Relaxed structures from a DFT study of a regular Zn-O bond near the interface of amorphous HfO2 on amorphous InGaZn4O7

They can include metastable forms and reference structures, such as a clean host or a free molecule. Learned potentials proposed many of the starting structures, and made any amorphous part.

A reaction's end (FGa11HHf40In11O157Zn44), relaxed in HSE06:
265
Lattice="11 0 0 0 11 0 0 0 26.5684" pbc="T T T"
O 4.345 8.609 0.146
O 10.931 7.104 0.546
O 2.91 6.482 0.657
In 1.461 2.499 0.829
O 6.742 8.958 0.911
O 9.691 9.489 0.876
Zn 0.146 10.772 1.047
Zn 7.316 7.095 1.107
O 6.143 5.54 1.326
Zn 5.903 1.764 1.386
Zn 2.821 8.362 1.448
O 1.287 4.456 1.452
O 5.129 10.962 1.527
O 1.815 9.944 1.579
In 7.964 10.489 1.57
O 10.864 1.573 2.011
Zn 4.399 6.04 1.956
Zn 3.294 0.056 2.169
Zn 10.162 7.92 2.169
O 7.818 1.401 2.321
O 2.622 1.869 2.454
Zn 5.51 9.143 2.498
O 5.428 3.19 2.583
O 8.899 4.104 2.667
Zn 6.92 4.356 2.683
Ga 9.303 2.343 2.754
O 8.428 7.226 2.772
O 4.213 7.803 2.879
Zn 1.484 5.159 3.19
O 3.461 5.407 3.604
O 0.124 6.489 3.648
O 7.038 9.931 3.566
Zn 0.991 1.845 3.702
In 3.749 3.204 3.702
O 10.259 9.154 3.903
O 3.988 10.583 4.018
In 9.057 5.684 4.099
Zn 5.79 0.236 4.361
O 1.744 3.519 4.426
Zn 8.212 8.644 4.391
O 9.975 1.873 4.491
O 7.108 4.87 4.605
Ga 3.626 7.038 4.593
O 2.191 8.338 4.598
Zn 10.152 10.932 4.693
Ga 0.404 7.939 4.753
O 5.026 2.074 5.019
O 1.277 0.292 5.082
Ga 2.738 10.022 5.161
Zn 6.375 3.36 5.463
O 8.291 7.179 5.65
O 5.059 7.376 5.695
O 10.061 4.951 5.837
Zn 1.061 4.673 5.894
Zn 9.582 3.057 6.077
Zn 6.541 6.139 6.057
O 8.923 10.422 6.094
O 2.393 6.08 6.257
O 6.032 10.853 6.364
Ga 1.198 1.34 6.63
O 0.09 7.922 6.556
Zn 4.684 1.304 6.743
O 7.784 2.424 6.717
Zn 5.385 8.985 6.719
Ga 7.706 0.515 6.907
O 0.475 2.982 6.913
O 5.38 4.511 6.868
O 3.322 9.493 6.868
In 9.481 6.556 7.292
Zn 10.204 9.565 7.332
O 2.868 1.119 7.373
Zn 3.729 5.296 7.46
Zn 2.01 7.652 7.521
O 0.143 0.285 7.708
O 7.656 5.521 7.966
O 6.37 8.343 8.333
In 6.598 3.662 8.394
Ga 2.691 10.452 8.444
O 5.263 2.021 8.476
O 7.739 0.264 8.717
Zn 0.673 3.878 8.703
O 10.695 5.555 8.702
O 9.412 8.384 8.714
O 3.516 6.887 8.842
O 1.496 9.074 8.812
O 2.639 4.143 8.858
Zn 3.348 2.354 9.186
Ga 0.298 0.915 9.438
Zn 4.659 8.345 9.43
Zn 5.795 0.522 9.55
In 6.762 6.454 9.578
O 4.241 10.246 9.554
O 2.1 0.766 9.804
O 10.778 2.586 9.841
In 7.728 9.335 9.761
O 5.379 4.895 9.997
In 10.95 8.922 10.232
Zn 8.28 1.362 10.37
O 7.39 3.132 10.365
In 3.34 5.484 10.415
Ga 10.298 5.908 10.429
O 10.175 10.855 10.367
O 8.455 6.122 10.841
O 6.075 7.97 10.83
O 4.079 2.118 11.022
O 0.541 7.12 11.025
O 6.938 10.963 11.047
Zn 5.597 3.343 11.344
O 8.946 8.866 11.444
In 3.429 10.995 11.476
Zn 8.436 4.282 11.603
O 10.436 4.559 11.697
Zn 10.81 2.629 11.806
O 1.689 9.812 11.84
O 2.321 4.582 12.027
O 3.742 6.889 12.068
Zn 2.088 7.958 12.088
O 9.092 1.617 12.193
Zn 9.431 10.625 12.195
Zn 2.747 2.638 12.429
Zn 8.329 7.382 12.499
Ga 5.206 7.934 12.544
O 4.764 9.727 12.562
Zn 6.42 10.759 12.905
Zn 0.628 5.469 12.992
O 0.99 1.848 13.116
O 5.209 4.057 13.124
O 3.741 0.951 13.398
O 6.586 7.046 13.407
O 8.197 4.12 13.537
Zn 3.56 5.138 13.526
Zn 1.126 10.823 13.524
O 6.476 1.632 13.609
Ga 8.193 2.276 13.706
O 1.4 7.15 13.701
O 10.274 9.989 13.795
O 9.54 6.707 13.873
Zn 6.509 5.106 14.037
Zn 10.764 8.145 14.307
O 7.246 9.608 14.301
O 3.046 3.259 14.368
O 0.042 4.392 14.611
Zn 4.111 10.292 14.552
Hf 4.837 2.256 14.65
O 4.608 8.238 14.723
O 2.211 9.707 14.777
O 9.048 1.415 15.019
Hf 1.231 2.876 15.092
Hf 9.317 5.291 15.317
O 3.17 5.807 15.336
Hf 2.622 7.738 15.296
Hf 8.855 10.359 15.381
F 1.851 0.93 15.492
Hf 6.615 7.928 15.485
O 7.324 5.978 15.643
O 4.884 0.676 15.963
O 5.247 3.798 15.969
O 0.674 7.989 16.112
O 8.265 3.801 16.223
O 8.665 8.436 16.171
H 10.859 1.064 16.333
O 10.601 10.427 16.393
O 10.917 2.044 16.478
O 7.692 0.344 16.751
O 2.009 3.513 16.855
Hf 1.523 10.212 16.897
O 5.301 6.438 17.023
Hf 3.547 4.824 17.088
O 9.864 6.008 17.107
O 3 8.72 17.08
O 5.972 9.027 17.056
Hf 8.825 2.09 17.17
Hf 6.658 4.674 17.383
Hf 10.23 7.929 17.524
Hf 5.878 0.041 17.691
O 1.882 0.743 18.062
Hf 4.51 7.882 18.171
O 7.292 2.807 18.319
O 10.189 3.583 18.286
O 2.994 6.266 18.401
O 9.969 1.026 18.504
Hf 0.847 2.374 18.492
O 4.911 4.21 18.486
O 0.554 9.264 18.518
O 7.664 5.847 18.734
O 4.636 9.887 18.9
O 8.877 8.641 18.976
O 7.28 0.161 19.203
O 5.048 1.5 19.206
Hf 9.503 5.142 19.291
O 0.194 6.783 19.295
O 2.218 3.795 19.357
Hf 9.177 10.633 19.665
O 5.61 7.437 19.847
Hf 4.117 3.229 20.08
Hf 1.766 5.652 20.165
Hf 7.111 2.001 20.337
Hf 7.636 7.721 20.323
Hf 1.027 8.805 20.39
O 0.534 1.998 20.523
O 8.537 3.669 20.487
Hf 4.31 10.965 20.534
O 2.336 10.332 20.568
O 2.628 7.563 20.745
O 10.86 4.707 20.836
O 8.842 1.128 20.959
O 8.887 6.419 21.016
O 10.783 10.32 21.027
O 5.812 3.404 21.141
O 3.282 1.66 21.154
O 3.54 5.021 21.225
O 8.256 9.509 21.338
O 6.038 0.555 21.505
Hf 9.934 2.733 21.59
Hf 4.648 7.337 21.684
Hf 1.523 0.755 21.822
O 4.663 9.418 21.85
O 10.909 7.944 22.055
O 6.646 7.974 22.186
O 1.36 5.887 22.362
Hf 10.146 5.888 22.539
O 7.769 2.51 22.75
O 5.715 5.871 22.672
Hf 6.508 10.043 22.736
O 1.677 3.201 22.939
Hf 9.846 9.838 22.87
O 10.792 1.131 22.965
Hf 6.486 4.046 23.007
O 1.516 9.713 22.973
O 10.241 3.906 23.243
Hf 2.895 4.629 23.162
O 3.547 7.285 23.378
Hf 1.519 7.694 23.421
O 8.227 5.457 23.496
O 8.227 10.835 23.603
O 4.571 3.461 23.65
O 2.361 0.954 23.751
O 8.827 8.214 23.778
Hf 7.062 7.068 24.105
O 5.677 0.567 24.272
Hf 0.468 2.465 24.494
O 10.951 6.714 24.486
O 6.004 8.88 24.518
Hf 7.715 1.486 24.664
O 10.725 9.674 24.758
Hf 4.013 1.854 24.859
Zn 9.072 4.114 24.942
O 2.446 5.655 24.87
O 7.12 3.553 25.018
Hf 1.787 10.425 24.959
O 9.494 2.075 25.147
O 2.114 8.416 25.244
O 5.558 6.117 25.275
Hf 3.869 7.162 25.473
O 2.334 2.899 25.553
Hf 9.825 8.08 25.646
O 3.6 0.006 25.774
O 10.935 4.101 25.753
O 8.16 7.003 25.917
O 0.793 0.865 26.043
Hf 5.507 10.173 26.08
Zn 5.842 4.388 26.281
O 7.211 0.408 26.357
O 5.017 2.599 26.395
Hf 1.062 5.628 26.393
